Relaxed structures: Pa-3 MgSe2(100) on P21/c TaON(11-1)

2 cells of MgSe2(100) on 2 of TaON(11-1), with [010] along [101]; the film is strained by +2.1% and −2.0% in the plane and +0.2% along its normal. The learned potential PET-MAD placed the film on the substrate, for up to three pairs of terminations. DFT then relaxed up to 6 Å on each side of the interface, with the rest of the substrate held and the rest of the film rigid, and the same atoms of each slab alone.

The interface (24 Mg, 48 N, 48 O, 48 Se and 48 Ta atoms), relaxed in r2SCAN+rVV10:
216
Lattice="6.5438 0 0 -0.3362 12.6887 0 0 0 50.4" pbc="T T F"
O 4.089 2.143 6.941
O 0.649 8.487 6.941
N 1.186 1.317 7.239
N 4.29 7.661 7.239
N 5.754 4.385 7.283
N 2.314 10.729 7.283
O 5.665 0.135 7.698
Ta 5.869 2.36 7.708
O 2.225 6.479 7.698
Ta 2.429 8.705 7.708
O 2.901 4.214 7.99
Ta 4.271 5.789 7.951
O 6.005 10.558 7.99
Ta 0.831 12.133 7.951
Ta 2.66 2.187 8.286
Ta 0.931 5.063 8.255
Ta 5.764 8.532 8.286
Ta 4.035 11.407 8.255
N 3.007 0.143 8.721
N 6.111 6.487 8.721
N 0.81 3.153 8.958
N 3.914 9.498 8.958
O 4.774 2.341 9.307
O 1.334 8.686 9.307
O 3.967 6.031 9.882
O 0.528 12.375 9.882
N 1.282 5.365 10.272
N 4.386 11.709 10.272
N 2.562 2.02 10.457
N 5.666 8.365 10.457
Ta 5.969 6.264 10.762
Ta 2.529 12.609 10.762
Ta 1.175 3.397 11.003
O 5.7 4.272 10.972
Ta 4.279 9.741 11.003
O 2.26 10.617 10.972
Ta 4.399 2.723 11.229
Ta 0.959 9.067 11.229
O 6.407 1.862 11.314
O 2.967 8.206 11.314
Ta 2.67 6.247 11.501
Ta 5.774 12.591 11.501
N 3.019 4.136 11.757
N 6.123 10.48 11.757
N 4.255 0.787 11.985
N 0.815 7.132 11.985
O 1.554 0.071 12.316
O 4.658 6.415 12.316
O 0.877 3.72 12.989
O 3.981 10.065 12.989
N 4.733 3.007 13.323
N 1.293 9.351 13.323
N 2.523 6.002 13.553
N 5.626 12.346 13.553
Ta 2.867 3.895 13.81
Ta 5.971 10.239 13.81
O 2.597 1.918 14.041
O 5.701 8.262 14.041
Ta 4.587 1.079 14.084
Ta 1.147 7.424 14.084
Ta 1.284 0.358 14.286
O 6.378 5.863 14.329
Ta 4.388 6.702 14.286
O 2.938 12.207 14.329
Ta 6.108 3.886 14.559
Ta 2.668 10.23 14.559
N 6.453 1.779 14.817
N 3.013 8.124 14.817
N 4.243 4.774 15.047
N 0.803 11.119 15.047
O 1.554 4.061 15.381
O 4.658 10.405 15.381
O 4.317 1.366 16.054
O 0.877 7.71 16.054
N 1.629 0.652 16.388
N 4.733 6.997 16.388
N 5.963 3.648 16.618
N 2.523 9.992 16.618
Ta 6.307 1.541 16.875
Ta 2.867 7.885 16.875
Ta 4.587 5.069 17.149
O 2.597 5.908 17.106
Ta 1.147 11.414 17.149
O 5.701 12.252 17.106
O 3.274 3.509 17.394
Ta 1.284 4.348 17.351
O -0.166 9.853 17.394
Ta 4.388 10.692 17.351
Ta 3.004 1.532 17.624
Ta 6.108 7.876 17.624
N -0.091 5.769 17.881
N 3.013 12.114 17.881
N 1.139 2.42 18.112
N 4.243 8.765 18.112
O 4.994 1.707 18.446
O 1.554 8.051 18.446
O 4.317 5.356 19.119
O 0.877 11.701 19.119
N 4.726 10.985 19.433
N 1.63 4.648 19.465
N 2.858 1.297 19.683
N 5.961 7.628 19.675
Ta 6.311 5.532 19.949
Ta 2.867 11.876 19.917
Ta 1.481 2.716 20.215
O 6.034 3.558 20.163
Ta 4.581 9.049 20.195
O 2.575 9.915 20.153
O 0.162 1.154 20.447
Ta 4.716 2.012 20.442
Ta 1.265 8.354 20.413
O 3.274 7.513 20.469
Ta 3.022 5.517 20.703
Ta 6.087 11.86 20.661
N 3.337 3.415 20.983
N -0.127 9.739 20.953
N 4.574 0.052 21.172
N 1.161 6.431 21.189
O 5.009 5.694 21.523
O 1.527 12.1 21.489
O 4.239 9.395 22.149
O 1.185 3.014 22.18
N 5.073 2.221 22.498
N 1.606 8.689 22.53
N 2.88 5.314 22.748
N 5.938 11.562 22.691
Ta 3.218 3.204 23.093
Ta 6.257 9.555 23.085
Ta 4.948 0.314 23.223
Ta 1.501 6.728 23.242
O 6.012 7.516 23.186
Ta 1.252 12.327 23.396
O 3.004 1.173 23.496
Ta 4.728 5.954 23.51
O 3.231 11.477 23.454
O 0.249 5.246 23.663
Ta 3.01 9.498 23.69
Ta -0.025 3.069 23.767
N 0.227 1.011 23.949
N 4.709 4.036 24.117
N 3.271 7.416 24.177
N 1.115 10.528 24.314
O 4.911 9.466 24.538
O 1.889 3.45 24.562
Se 0.615 7.868 25.81
Mg 4.252 8.119 26.046
Se 4.773 12.153 25.958
Se 5.494 5.874 26.306
Mg 1.567 4.52 26.362
Mg 0.675 10.896 26.366
Se 6.456 2.51 26.48
Se 3.322 10.488 26.926
Se 1.601 0.853 26.999
Mg 4.092 1.593 27.091
Se 3.877 4.128 27.335
Se 2.147 7.133 27.415
Se 0.181 10.306 29.031
Se 0.558 4.079 29.133
Se 4.973 7.324 29.067
Se 5.129 0.811 29.31
Mg 1.18 1.568 29.819
Mg 4.463 4.758 29.848
Mg 1.038 7.832 29.858
Mg 4.147 11.006 29.894
Se 1.553 11.732 30.384
Se 3.725 2.215 30.608
Se 1.868 5.392 30.612
Se 3.601 8.564 30.588
Se 0.494 2.202 32.387
Se 5.072 5.397 32.403
Se 0.326 8.546 32.387
Se 4.904 11.742 32.403
Mg 4.469 1.535 33.083
Mg 1.112 4.709 33.086
Mg 4.301 7.879 33.083
Mg 0.944 11.053 33.086
Se 1.902 0.872 33.773
Se 3.691 4.018 33.758
Se 1.734 7.216 33.773
Se 3.523 10.363 33.758
Se 5.173 0.871 35.613
Se 0.419 4.019 35.63
Se 5.005 7.215 35.613
Se 0.251 10.364 35.63
Mg 1.195 1.536 36.303
Mg 4.38 4.709 36.305
Mg 1.027 7.881 36.303
Mg 4.212 11.054 36.305
Se 3.765 2.2 37.001
Se 1.799 5.399 36.987
Se 3.597 8.544 37.001
Se 1.631 11.743 36.987
Se 0.494 2.202 38.838
Se 0.326 8.546 38.838
Se 5.072 5.397 38.854
Se 4.904 11.742 38.854
Mg 4.509 1.517 39.578
Mg 1.072 4.693 39.574
Mg 4.34 7.862 39.578
Mg 0.903 11.038 39.574
Se 3.659 3.996 40.142
Se 3.491 10.34 40.142
Se 1.927 0.855 40.177
Se 1.759 7.199 40.177
Se 5.182 0.952 42.201
Se 0.421 4.094 42.196
Se 5.013 7.297 42.201
Se 0.253 10.438 42.196
Mg 1.321 1.578 42.601
Mg 4.258 4.735 42.57
Mg 1.153 7.923 42.601
Mg 4.09 11.079 42.57
Se 3.747 2.328 43.54
Se 1.828 5.522 43.496
Se 3.579 8.673 43.54
Se 1.66 11.867 43.496

The strained slab of Pa-3 MgSe2(100) alone (24 Mg and 48 Se atoms), relaxed in r2SCAN+rVV10:
72
Lattice="6.5438 0 0 -0.3362 12.6887 0 0 0 30.72" pbc="T T F"
Se 0.495 2.333 6.496
Se 5.078 5.525 6.54
Se 0.327 8.677 6.496
Se 4.911 11.869 6.54
Mg 4.613 1.596 7.441
Mg 4.445 7.941 7.441
Mg 0.962 4.753 7.467
Mg 0.794 11.097 7.467
Se 1.907 0.954 7.853
Se 3.695 4.095 7.86
Se 1.739 7.298 7.853
Se 3.527 10.44 7.86
Se 5.192 0.867 9.875
Se 0.396 4.011 9.905
Se 5.024 7.212 9.875
Se 0.229 10.355 9.905
Mg 1.234 1.521 10.474
Mg 4.346 4.696 10.481
Mg 1.066 7.866 10.474
Mg 4.178 11.04 10.481
Se 3.76 2.199 11.227
Se 1.808 5.4 11.211
Se 3.592 8.543 11.227
Se 1.64 11.744 11.211
Se 0.496 2.19 13.041
Se 0.328 8.534 13.041
Se 5.074 5.385 13.057
Se 4.906 11.73 13.057
Mg 4.472 1.523 13.738
Mg 1.114 4.697 13.74
Mg 4.303 7.867 13.738
Mg 0.946 11.041 13.74
Se 1.904 0.86 14.428
Se 3.693 4.006 14.412
Se 1.736 7.204 14.428
Se 3.525 10.351 14.412
Se 5.175 0.859 16.267
Se 0.421 4.008 16.284
Se 5.007 7.204 16.267
Se 0.253 10.352 16.284
Mg 1.197 1.524 16.958
Mg 4.382 4.697 16.959
Mg 1.029 7.869 16.958
Mg 4.214 11.042 16.959
Se 1.801 5.387 17.641
Se 1.633 11.731 17.641
Se 3.767 2.188 17.656
Se 3.599 8.533 17.656
Se 0.496 2.19 19.493
Se 5.074 5.385 19.509
Se 0.328 8.534 19.493
Se 4.906 11.73 19.509
Mg 4.511 1.506 20.232
Mg 1.074 4.681 20.228
Mg 4.343 7.85 20.232
Mg 0.906 11.026 20.228
Se 1.929 0.843 20.831
Se 3.661 3.984 20.797
Se 1.761 7.187 20.831
Se 3.493 10.328 20.797
Se 5.184 0.94 22.855
Se 0.423 4.082 22.851
Se 5.016 7.285 22.855
Se 0.255 10.426 22.851
Mg 4.26 4.723 23.224
Mg 4.092 11.068 23.224
Mg 1.323 1.567 23.256
Mg 1.155 7.911 23.256
Se 3.749 2.316 24.194
Se 1.83 5.51 24.15
Se 3.581 8.661 24.194
Se 1.662 11.855 24.15
